Relaxed structures: P-3m1 TiSe2(0001) on Fm-3m CaTe(100)

9 cells of TiSe2(0001) on 5 of CaTe(100), with [1-100] along [001]; the film is strained by +3.5% and −0.4% in the plane and −0.7% along its normal. The learned potential PET-MAD placed the film on the substrate, for up to three pairs of terminations. DFT then relaxed up to 6 Å on each side of the interface, with the rest of the substrate held and the rest of the film rigid, and the same atoms of each slab alone.

The strained slab of P-3m1 TiSe2(0001) alone (36 Se and 18 Ti atoms), relaxed in r2SCAN+rVV10:
54
Lattice="4.497 4.497 0 -13.491 8.994 0 0 0 22.4" pbc="T T F"
Se 0.202 1.531 6.621
Se -2.295 4.029 6.622
Se 1.202 5.029 6.621
Se -8.292 5.529 6.622
Se -4.794 6.528 6.622
Se -1.297 7.527 6.622
Se -10.79 8.027 6.622
Se -7.293 9.026 6.622
Se -9.791 11.525 6.622
Ti -3.785 2.559 8.121
Ti -0.287 3.559 8.121
Ti 3.211 4.558 8.121
Ti -6.284 5.057 8.121
Ti -2.786 6.057 8.12
Ti -8.781 7.557 8.122
Ti -5.283 8.556 8.122
Ti -11.281 10.054 8.12
Ti -7.783 11.053 8.121
Se -1.777 2.055 9.617
Se 1.72 3.054 9.617
Se -4.276 4.553 9.616
Se -0.778 5.553 9.617
Se -6.774 7.051 9.617
Se -3.277 8.05 9.617
Se -12.77 8.551 9.617
Se -9.272 9.55 9.618
Se -5.775 10.549 9.617
Se 0.24 1.576 12.671
Se -2.258 4.074 12.671
Se 1.24 5.074 12.671
Se -8.254 5.573 12.671
Se -4.756 6.573 12.671
Se -1.259 7.572 12.671
Se -10.752 8.072 12.671
Se -7.255 9.071 12.671
Se -9.753 11.569 12.671
Ti -3.752 2.574 14.173
Ti -0.255 3.573 14.173
Ti 3.243 4.573 14.173
Ti -6.251 5.072 14.173
Ti -2.753 6.072 14.173
Ti -8.749 7.571 14.173
Ti -5.252 8.57 14.173
Ti -11.247 10.069 14.173
Ti -7.75 11.068 14.173
Se -1.739 2.096 15.667
Se 1.758 3.096 15.667
Se -4.238 4.595 15.667
Se -0.74 5.594 15.667
Se -6.736 7.093 15.667
Se -3.238 8.092 15.667
Se -12.732 8.592 15.667
Se -9.235 9.591 15.667
Se -5.737 10.591 15.667
